Relaxed surfaces of Mg9Ni7Sn8 (F-43m)

Miller indices refer to the conventional cell with roughly a = 12.3 Å. A slab's termination, or an adsorbate's site, needn't be the most stable one. Unless it was free, the lattice is the bulk crystal's, which may come from another functional.

A (110) slab (36 Mg, 28 Ni and 32 Sn atoms), relaxed in RPBE with the first 24 atoms held:
96
Lattice="12.5501 0 0 0 17.7485 0 0 0 23.2306" pbc="T T F"
Sn 4.591 4.437 11.633
Mg 7.984 4.437 11.597
Sn 4.591 13.311 11.633
Mg 7.984 13.311 11.597
Sn 4.734 0 11.756
Mg 7.812 0 11.751
Ni 3.138 2.228 11.787
Ni 9.413 2.21 11.805
Mg 1.537 4.437 11.841
Sn 11.009 4.437 11.835
Ni 3.138 6.647 11.787
Ni 9.413 6.665 11.805
Sn 4.734 8.874 11.756
Mg 7.812 8.874 11.751
Ni 3.138 11.102 11.787
Ni 9.413 11.084 11.805
Mg 1.537 13.311 11.841
Sn 11.009 13.311 11.835
Ni 3.138 15.521 11.787
Ni 9.413 15.539 11.805
Mg 1.709 0 11.995
Sn 10.866 0 11.958
Mg 1.709 8.874 11.995
Sn 10.866 8.874 11.958
Sn 10.93 0 7.306
Mg 10.917 8.874 7.296
Mg 1.555 4.437 7.436
Mg 1.555 13.311 7.436
Sn 4.544 0 7.529
Mg 7.968 0 7.473
Sn 4.574 4.431 7.515
Mg 7.946 4.402 7.521
Sn 10.948 4.454 7.492
Sn 4.626 8.874 7.484
Mg 7.924 8.874 7.469
Sn 4.574 13.318 7.515
Mg 7.946 13.347 7.521
Sn 10.948 13.294 7.492
Ni 3.193 2.208 7.598
Ni 9.612 2.209 7.589
Ni 9.526 6.621 7.62
Ni 3.223 6.666 7.587
Ni 3.223 11.083 7.587
Ni 9.526 11.127 7.62
Ni 3.193 15.54 7.598
Ni 9.612 15.54 7.589
Mg 1.406 0 7.717
Mg 1.597 8.874 7.803
Ni 6.285 0 9.496
Ni 6.282 4.442 9.529
Ni 6.291 8.874 9.52
Ni 6.282 13.307 9.529
Mg 4.812 2.199 9.647
Sn 7.914 2.182 9.581
Ni 0.005 4.433 9.58
Mg 4.8 6.681 9.645
Sn 7.875 6.677 9.603
Mg 4.8 11.067 9.645
Sn 7.875 11.072 9.603
Ni 0.005 13.315 9.58
Mg 4.812 15.549 9.647
Sn 7.914 15.567 9.581
Mg 11.104 2.139 9.699
Sn 1.658 2.326 9.664
Sn 1.662 6.522 9.658
Mg 11.084 6.697 9.713
Mg 11.084 11.052 9.713
Sn 1.662 11.227 9.658
Sn 1.658 15.423 9.664
Mg 11.104 15.609 9.699
Mg 4.972 2.294 13.729
Mg 5.073 6.475 13.709
Mg 5.073 11.274 13.709
Mg 4.972 15.455 13.729
Ni 6.31 0 13.819
Sn 1.512 2.223 13.945
Mg 11.077 2.361 13.934
Ni 0.137 4.442 13.911
Ni 6.168 8.874 13.949
Ni 0.137 13.307 13.911
Mg 11.077 15.388 13.934
Sn 1.512 15.526 13.945
Ni 12.498 0 14.037
Sn 1.549 6.582 14.013
Mg 11.082 6.631 13.956
Ni 0.195 8.874 13.966
Mg 11.082 11.118 13.956
Sn 1.549 11.167 14.013
Sn 8.134 1.789 14.127
Sn 8.069 7.077 14.084
Sn 8.069 10.671 14.084
Sn 8.134 15.96 14.127
Mg 3.409 8.874 14.641
Mg 7.247 4.425 14.843
Mg 7.247 13.323 14.843
Sn 10.341 0 15.624

A (110) slab with H added as an adsorbate (1 H, 36 Mg, 28 Ni and 32 Sn atoms), relaxed in RPBE with the first 50 atoms held:
97
Lattice="12.5501 0 0 0 17.7485 0 0 0 23.2306" pbc="T T F"
Sn 10.341 0 6.357
Mg 7.247 4.425 7.138
Mg 7.247 13.323 7.138
Mg 3.409 8.874 7.339
Ni 12.498 0 7.944
Sn 8.134 1.789 7.854
Sn 8.069 7.077 7.896
Sn 8.069 10.671 7.896
Sn 8.134 15.96 7.854
Sn 1.512 2.223 8.036
Mg 11.077 2.361 8.046
Sn 1.549 6.582 7.968
Mg 11.082 6.631 8.024
Ni 0.195 8.874 8.014
Ni 6.168 8.874 8.032
Mg 11.082 11.118 8.024
Sn 1.549 11.167 7.968
Mg 11.077 15.388 8.046
Sn 1.512 15.526 8.036
Ni 0.137 4.442 8.069
Ni 0.137 13.307 8.069
Ni 6.31 0 8.161
Mg 4.972 2.294 8.252
Mg 5.073 6.475 8.271
Mg 5.073 11.274 8.271
Mg 4.972 15.455 8.252
Mg 1.709 0 9.986
Sn 10.866 0 10.022
Mg 1.709 8.874 9.986
Sn 10.866 8.874 10.022
Mg 1.537 4.437 10.14
Sn 11.009 4.437 10.145
Mg 1.537 13.311 10.14
Sn 11.009 13.311 10.145
Sn 4.734 0 10.224
Mg 7.812 0 10.23
Ni 3.138 2.228 10.194
Ni 9.413 2.21 10.176
Ni 3.138 6.647 10.194
Ni 9.413 6.665 10.176
Sn 4.734 8.874 10.224
Mg 7.812 8.874 10.23
Ni 3.138 11.102 10.194
Ni 9.413 11.084 10.176
Ni 3.138 15.521 10.194
Ni 9.413 15.539 10.176
Sn 4.591 4.437 10.347
Sn 4.591 13.311 10.347
Mg 7.984 4.437 10.383
Mg 7.984 13.311 10.383
Mg 11.103 2.135 12.283
Mg 4.8 2.196 12.331
Sn 1.653 2.324 12.304
Sn 1.645 6.53 12.309
Mg 4.795 6.68 12.333
Mg 11.054 6.714 12.296
Mg 11.09 11.031 12.279
Mg 4.797 11.062 12.334
Sn 1.662 11.225 12.315
Sn 1.66 15.414 12.313
Mg 4.808 15.551 12.332
Mg 11.105 15.618 12.279
Sn 7.906 2.183 12.393
Ni 6.267 4.443 12.448
Ni 12.547 4.433 12.386
Sn 7.884 6.67 12.378
Sn 7.873 11.058 12.377
Ni 0 13.31 12.397
Ni 6.27 13.306 12.447
Sn 7.906 15.577 12.39
Ni 6.275 0.004 12.479
Ni 6.29 8.863 12.465
Mg 1.539 8.877 14.179
Ni 9.516 11.192 14.337
Mg 1.392 17.745 14.253
Ni 3.174 2.199 14.38
Ni 9.597 2.21 14.383
Sn 10.895 4.496 14.434
Ni 3.196 6.662 14.38
Ni 3.207 11.075 14.384
Ni 3.188 15.539 14.385
Ni 9.602 15.555 14.386
Mg 7.948 0.004 14.509
Mg 1.531 4.433 14.52
Sn 4.553 4.425 14.455
Mg 7.926 4.412 14.46
Ni 9.476 6.677 14.472
Sn 4.602 8.867 14.486
Mg 7.883 8.876 14.521
Mg 1.546 13.306 14.546
Sn 4.564 13.313 14.459
Sn 10.964 13.337 14.491
Mg 7.933 13.372 14.456
Sn 4.544 17.746 14.455
Sn 10.92 0.002 14.681
Mg 10.886 8.898 14.719
H 9.24 7.789 15.593

A (110) slab with H added as an adsorbate (1 H, 36 Mg, 28 Ni and 32 Sn atoms), relaxed in RPBE with the first 50 atoms held:
97
Lattice="12.5501 0 0 0 17.7485 0 0 0 23.2306" pbc="T T F"
Sn 10.341 0 6.357
Mg 7.247 4.425 7.138
Mg 7.247 13.323 7.138
Mg 3.409 8.874 7.339
Ni 12.498 0 7.944
Sn 8.134 1.789 7.854
Sn 8.069 7.077 7.896
Sn 8.069 10.671 7.896
Sn 8.134 15.96 7.854
Sn 1.512 2.223 8.036
Mg 11.077 2.361 8.046
Sn 1.549 6.582 7.968
Mg 11.082 6.631 8.024
Ni 0.195 8.874 8.014
Ni 6.168 8.874 8.032
Mg 11.082 11.118 8.024
Sn 1.549 11.167 7.968
Mg 11.077 15.388 8.046
Sn 1.512 15.526 8.036
Ni 0.137 4.442 8.069
Ni 0.137 13.307 8.069
Ni 6.31 0 8.161
Mg 4.972 2.294 8.252
Mg 5.073 6.475 8.271
Mg 5.073 11.274 8.271
Mg 4.972 15.455 8.252
Mg 1.709 0 9.986
Sn 10.866 0 10.022
Mg 1.709 8.874 9.986
Sn 10.866 8.874 10.022
Mg 1.537 4.437 10.14
Sn 11.009 4.437 10.145
Mg 1.537 13.311 10.14
Sn 11.009 13.311 10.145
Sn 4.734 0 10.224
Mg 7.812 0 10.23
Ni 3.138 2.228 10.194
Ni 9.413 2.21 10.176
Ni 3.138 6.647 10.194
Ni 9.413 6.665 10.176
Sn 4.734 8.874 10.224
Mg 7.812 8.874 10.23
Ni 3.138 11.102 10.194
Ni 9.413 11.084 10.176
Ni 3.138 15.521 10.194
Ni 9.413 15.539 10.176
Sn 4.591 4.437 10.347
Sn 4.591 13.311 10.347
Mg 7.984 4.437 10.383
Mg 7.984 13.311 10.383
Mg 4.811 2.194 12.325
Mg 11.112 2.151 12.277
Sn 1.655 2.332 12.313
Sn 1.665 6.592 12.337
Mg 4.808 6.679 12.32
Mg 11.071 6.721 12.265
Mg 11.071 11.028 12.265
Mg 4.808 11.07 12.32
Sn 1.665 11.156 12.337
Sn 1.655 15.416 12.313
Mg 4.811 15.555 12.325
Mg 11.112 15.598 12.277
Sn 7.919 2.175 12.394
Ni 6.28 4.436 12.441
Ni 0.01 4.462 12.404
Sn 7.869 6.67 12.364
Sn 7.869 11.078 12.364
Ni 0.01 13.287 12.404
Ni 6.28 13.313 12.441
Sn 7.919 15.573 12.394
Ni 6.287 0 12.48
Ni 6.308 8.874 12.466
Mg 1.406 0 14.248
Ni 9.531 6.623 14.348
Ni 9.531 11.125 14.348
Ni 3.193 2.2 14.376
Ni 9.617 2.207 14.383
Mg 7.953 4.403 14.446
Ni 3.264 6.65 14.379
Mg 1.643 8.874 14.404
Ni 3.264 11.098 14.379
Mg 7.953 13.345 14.446
Ni 3.193 15.548 14.376
Ni 9.617 15.541 14.383
Sn 4.558 0 14.454
Mg 7.964 0 14.51
Sn 4.595 4.409 14.46
Mg 1.579 4.451 14.52
Sn 10.948 4.462 14.487
Sn 4.643 8.874 14.483
Mg 8.006 8.874 14.476
Mg 1.579 13.298 14.52
Sn 4.595 13.339 14.46
Sn 10.948 13.287 14.487
Sn 10.932 0 14.669
Mg 10.964 8.874 14.879
H 0.165 8.874 15.512

A (110) slab with H added as an adsorbate (1 H, 36 Mg, 28 Ni and 32 Sn atoms), relaxed in RPBE with the first 70 atoms held:
97
Lattice="12.5501 0 0 0 17.7485 0 0 0 23.2306" pbc="T T F"
Mg 10.917 8.874 6.046
Sn 10.93 0 6.056
Mg 7.968 0 6.223
Mg 1.555 4.437 6.186
Sn 10.948 4.454 6.242
Sn 4.626 8.874 6.234
Mg 7.924 8.874 6.219
Mg 1.555 13.311 6.186
Sn 10.948 13.294 6.242
Sn 4.544 0 6.279
Ni 3.193 2.208 6.348
Ni 9.612 2.209 6.339
Sn 4.574 4.431 6.265
Mg 7.946 4.402 6.271
Ni 3.223 6.666 6.337
Ni 3.223 11.083 6.337
Sn 4.574 13.318 6.265
Mg 7.946 13.347 6.271
Ni 3.193 15.54 6.348
Ni 9.612 15.54 6.339
Ni 9.526 6.621 6.37
Ni 9.526 11.127 6.37
Mg 1.406 0 6.467
Mg 1.597 8.874 6.553
Ni 6.285 0 8.246
Sn 7.914 2.182 8.331
Ni 0.005 4.433 8.33
Ni 6.282 4.442 8.279
Ni 6.291 8.874 8.27
Ni 0.005 13.315 8.33
Ni 6.282 13.307 8.279
Sn 7.914 15.567 8.331
Mg 11.104 2.139 8.449
Mg 4.812 2.199 8.397
Sn 1.658 2.326 8.414
Sn 1.662 6.522 8.408
Mg 4.8 6.681 8.395
Sn 7.875 6.677 8.353
Mg 4.8 11.067 8.395
Sn 7.875 11.072 8.353
Sn 1.662 11.227 8.408
Sn 1.658 15.423 8.414
Mg 4.812 15.549 8.397
Mg 11.104 15.609 8.449
Mg 11.084 6.697 8.463
Mg 11.084 11.052 8.463
Mg 7.984 4.437 10.347
Mg 7.984 13.311 10.347
Sn 4.591 4.437 10.383
Sn 4.591 13.311 10.383
Sn 4.734 0 10.506
Mg 7.812 0 10.501
Ni 3.138 2.228 10.537
Ni 3.138 6.647 10.537
Sn 4.734 8.874 10.506
Mg 7.812 8.874 10.501
Ni 3.138 11.102 10.537
Ni 3.138 15.521 10.537
Ni 9.413 2.21 10.555
Mg 1.537 4.437 10.591
Sn 11.009 4.437 10.585
Ni 9.413 6.665 10.555
Ni 9.413 11.084 10.555
Mg 1.537 13.311 10.591
Sn 11.009 13.311 10.585
Ni 9.413 15.539 10.555
Mg 1.709 0 10.745
Sn 10.866 0 10.708
Mg 1.709 8.874 10.745
Sn 10.866 8.874 10.708
Mg 5.12 6.47 12.425
Mg 5.151 11.291 12.4
Mg 4.983 2.296 12.471
Mg 4.999 15.441 12.461
Ni 6.313 17.746 12.569
Sn 1.527 2.22 12.704
Mg 11.084 2.356 12.679
Ni 0.146 4.433 12.664
Mg 11.116 6.63 12.695
Ni 0.248 8.877 12.746
Mg 11.094 11.122 12.695
Ni 0.134 13.322 12.664
Mg 11.078 15.395 12.681
Sn 1.522 15.528 12.703
Ni 12.507 0.001 12.788
Sn 1.568 6.558 12.771
Sn 8.11 7.07 12.844
Ni 6.108 8.849 12.818
Sn 1.548 11.201 12.775
Sn 8.132 1.791 12.871
Sn 8.085 10.608 12.876
Sn 8.133 15.957 12.876
Mg 3.337 8.906 13.31
Mg 7.276 4.425 13.617
Mg 7.337 13.298 13.582
H 5.115 8.113 13.83
Sn 10.355 0.005 14.374

A (110) slab with H added as an adsorbate (1 H, 36 Mg, 28 Ni and 32 Sn atoms), relaxed in RPBE with the first 70 atoms held:
97
Lattice="12.5501 0 0 0 17.7485 0 0 0 23.2306" pbc="T T F"
Mg 10.917 8.874 6.046
Sn 10.93 0 6.056
Mg 7.968 0 6.223
Mg 1.555 4.437 6.186
Sn 10.948 4.454 6.242
Sn 4.626 8.874 6.234
Mg 7.924 8.874 6.219
Mg 1.555 13.311 6.186
Sn 10.948 13.294 6.242
Sn 4.544 0 6.279
Ni 3.193 2.208 6.348
Ni 9.612 2.209 6.339
Sn 4.574 4.431 6.265
Mg 7.946 4.402 6.271
Ni 3.223 6.666 6.337
Ni 3.223 11.083 6.337
Sn 4.574 13.318 6.265
Mg 7.946 13.347 6.271
Ni 3.193 15.54 6.348
Ni 9.612 15.54 6.339
Ni 9.526 6.621 6.37
Ni 9.526 11.127 6.37
Mg 1.406 0 6.467
Mg 1.597 8.874 6.553
Ni 6.285 0 8.246
Sn 7.914 2.182 8.331
Ni 0.005 4.433 8.33
Ni 6.282 4.442 8.279
Ni 6.291 8.874 8.27
Ni 0.005 13.315 8.33
Ni 6.282 13.307 8.279
Sn 7.914 15.567 8.331
Mg 11.104 2.139 8.449
Mg 4.812 2.199 8.397
Sn 1.658 2.326 8.414
Sn 1.662 6.522 8.408
Mg 4.8 6.681 8.395
Sn 7.875 6.677 8.353
Mg 4.8 11.067 8.395
Sn 7.875 11.072 8.353
Sn 1.662 11.227 8.408
Sn 1.658 15.423 8.414
Mg 4.812 15.549 8.397
Mg 11.104 15.609 8.449
Mg 11.084 6.697 8.463
Mg 11.084 11.052 8.463
Mg 7.984 4.437 10.347
Mg 7.984 13.311 10.347
Sn 4.591 4.437 10.383
Sn 4.591 13.311 10.383
Sn 4.734 0 10.506
Mg 7.812 0 10.501
Ni 3.138 2.228 10.537
Ni 3.138 6.647 10.537
Sn 4.734 8.874 10.506
Mg 7.812 8.874 10.501
Ni 3.138 11.102 10.537
Ni 3.138 15.521 10.537
Ni 9.413 2.21 10.555
Mg 1.537 4.437 10.591
Sn 11.009 4.437 10.585
Ni 9.413 6.665 10.555
Ni 9.413 11.084 10.555
Mg 1.537 13.311 10.591
Sn 11.009 13.311 10.585
Ni 9.413 15.539 10.555
Mg 1.709 0 10.745
Sn 10.866 0 10.708
Mg 1.709 8.874 10.745
Sn 10.866 8.874 10.708
Mg 4.97 2.293 12.476
Mg 5.065 6.475 12.467
Mg 5.069 11.277 12.461
Mg 4.943 15.461 12.493
Ni 6.31 0 12.57
Sn 1.517 2.22 12.705
Mg 11.085 2.363 12.675
Ni 0.143 4.443 12.664
Mg 11.081 6.624 12.706
Ni 0.175 8.884 12.698
Ni 6.155 8.874 12.698
Sn 1.532 11.169 12.718
Sn 1.489 15.496 12.661
Sn 1.547 6.595 12.768
Sn 8.063 7.078 12.834
Sn 8.057 10.665 12.834
Mg 11.037 11.185 12.814
Ni 0.03 13.286 12.758
Mg 11.029 15.304 12.82
Ni 12.492 17.726 12.781
Sn 8.135 1.786 12.875
Sn 8.117 15.953 12.865
Mg 3.404 8.885 13.385
Mg 7.247 4.426 13.602
Mg 7.232 13.319 13.597
H 11.288 13.257 13.665
Sn 10.349 0.016 14.372

A (110) slab with H added as an adsorbate (1 H, 36 Mg, 28 Ni and 32 Sn atoms), relaxed in RPBE with the first 70 atoms held:
97
Lattice="12.5501 0 0 0 17.7485 0 0 0 23.2306" pbc="T T F"
Mg 10.917 8.874 6.046
Sn 10.93 0 6.056
Mg 7.968 0 6.223
Mg 1.555 4.437 6.186
Sn 10.948 4.454 6.242
Sn 4.626 8.874 6.234
Mg 7.924 8.874 6.219
Mg 1.555 13.311 6.186
Sn 10.948 13.294 6.242
Sn 4.544 0 6.279
Ni 3.193 2.208 6.348
Ni 9.612 2.209 6.339
Sn 4.574 4.431 6.265
Mg 7.946 4.402 6.271
Ni 3.223 6.666 6.337
Ni 3.223 11.083 6.337
Sn 4.574 13.318 6.265
Mg 7.946 13.347 6.271
Ni 3.193 15.54 6.348
Ni 9.612 15.54 6.339
Ni 9.526 6.621 6.37
Ni 9.526 11.127 6.37
Mg 1.406 0 6.467
Mg 1.597 8.874 6.553
Ni 6.285 0 8.246
Sn 7.914 2.182 8.331
Ni 0.005 4.433 8.33
Ni 6.282 4.442 8.279
Ni 6.291 8.874 8.27
Ni 0.005 13.315 8.33
Ni 6.282 13.307 8.279
Sn 7.914 15.567 8.331
Mg 11.104 2.139 8.449
Mg 4.812 2.199 8.397
Sn 1.658 2.326 8.414
Sn 1.662 6.522 8.408
Mg 4.8 6.681 8.395
Sn 7.875 6.677 8.353
Mg 4.8 11.067 8.395
Sn 7.875 11.072 8.353
Sn 1.662 11.227 8.408
Sn 1.658 15.423 8.414
Mg 4.812 15.549 8.397
Mg 11.104 15.609 8.449
Mg 11.084 6.697 8.463
Mg 11.084 11.052 8.463
Mg 7.984 4.437 10.347
Mg 7.984 13.311 10.347
Sn 4.591 4.437 10.383
Sn 4.591 13.311 10.383
Sn 4.734 0 10.506
Mg 7.812 0 10.501
Ni 3.138 2.228 10.537
Ni 3.138 6.647 10.537
Sn 4.734 8.874 10.506
Mg 7.812 8.874 10.501
Ni 3.138 11.102 10.537
Ni 3.138 15.521 10.537
Ni 9.413 2.21 10.555
Mg 1.537 4.437 10.591
Sn 11.009 4.437 10.585
Ni 9.413 6.665 10.555
Ni 9.413 11.084 10.555
Mg 1.537 13.311 10.591
Sn 11.009 13.311 10.585
Ni 9.413 15.539 10.555
Mg 1.709 0 10.745
Sn 10.866 0 10.708
Mg 1.709 8.874 10.745
Sn 10.866 8.874 10.708
Mg 5.124 6.509 12.426
Mg 5.141 11.327 12.393
Mg 4.988 15.432 12.444
Mg 5.004 2.264 12.455
Mg 11.179 15.529 12.641
Ni 6.342 17.686 12.594
Sn 1.539 2.233 12.702
Mg 11.083 2.375 12.675
Ni 0.153 4.441 12.669
Mg 11.158 6.658 12.683
Mg 11.201 10.916 12.734
Ni 12.511 13.289 12.724
Sn 1.556 15.487 12.707
Ni 12.521 0.044 12.801
Sn 1.628 6.527 12.791
Sn 8.125 7.106 12.844
Ni 0.383 8.853 12.825
Ni 6.12 8.906 12.829
Sn 8.035 10.688 12.845
Sn 1.591 11.256 12.779
Sn 8.109 1.809 12.853
Sn 8.09 15.828 12.88
Mg 3.334 8.938 13.329
Mg 9.433 13.227 13.255
Mg 7.245 4.45 13.58
H 5.123 8.188 13.853
Sn 10.273 0.033 14.332
